Relaxed structures: HfS2 on phosphorene

In the stack, the two sheets are strained by up to about 3% to share a cell.

The stack (Hf13P40S26), relaxed in r2SCAN+rVV10:
79
Lattice="9.6677 0 0 -3.8202 15.4464 0 0 0 22.3621" pbc="T T F"
P 9.29 0.128 7
P 3.087 0.643 6.995
P 5.038 1.675 6.998
P 8.508 2.187 6.997
P 0.792 3.218 6.995
P 4.258 3.734 7
P 6.209 4.765 6.999
P 0.008 5.277 6.996
P 1.96 6.308 6.99
P 5.43 6.821 6.993
P 7.381 7.851 6.995
P 1.177 8.366 6.996
P 3.127 9.398 6.992
P 6.6 9.91 6.986
P -1.118 10.941 6.989
P 2.347 11.456 6.998
P 4.297 12.488 6.997
P -1.901 13 6.988
P 0.05 14.03 6.991
P 3.517 14.544 6.998
P 2.334 0.901 9.091
P 5.797 1.414 9.092
P 7.751 2.446 9.092
P 1.545 2.962 9.09
P 3.501 3.992 9.093
P 6.965 4.505 9.095
P -0.747 5.537 9.092
P 2.716 6.055 9.082
P 4.669 7.083 9.084
P -1.538 7.596 9.09
P 0.422 8.626 9.091
P 3.888 9.142 9.081
P 5.842 10.168 9.075
P -0.367 10.682 9.083
P 1.591 11.712 9.091
P 5.059 12.227 9.089
P -2.654 13.256 9.081
P 0.806 13.77 9.085
P 2.76 14.801 9.091
P -3.442 15.316 9.095
S 7.903 0.576 12.488
S 1.658 1.76 12.494
S 5.086 2.949 12.489
S 8.511 4.135 12.49
S 2.264 5.322 12.493
S 5.693 6.512 12.491
S -0.552 7.701 12.493
S 2.872 8.888 12.491
S 6.297 10.079 12.496
S 0.053 11.268 12.495
S 3.476 12.455 12.489
S -2.767 13.644 12.496
S 0.659 14.834 12.49
Hf 0.309 0.171 13.925
Hf 3.738 1.359 13.924
Hf 7.159 2.545 13.924
Hf 0.916 3.734 13.927
Hf 4.343 4.922 13.923
Hf 7.764 6.109 13.925
Hf 1.524 7.299 13.925
Hf 4.947 8.487 13.925
Hf -1.297 9.676 13.928
Hf 2.13 10.864 13.923
Hf 5.551 12.053 13.926
Hf -0.688 13.242 13.927
Hf 2.734 14.428 13.923
S 5.809 0.955 15.358
S -0.437 2.143 15.358
S 2.987 3.329 15.354
S 6.412 4.518 15.357
S 0.169 5.709 15.356
S 3.596 6.896 15.356
S 7.019 8.083 15.357
S 0.775 9.274 15.354
S 4.201 10.462 15.356
S -2.042 11.651 15.356
S 1.382 12.837 15.356
S 4.804 14.028 15.356
S -1.438 15.213 15.354
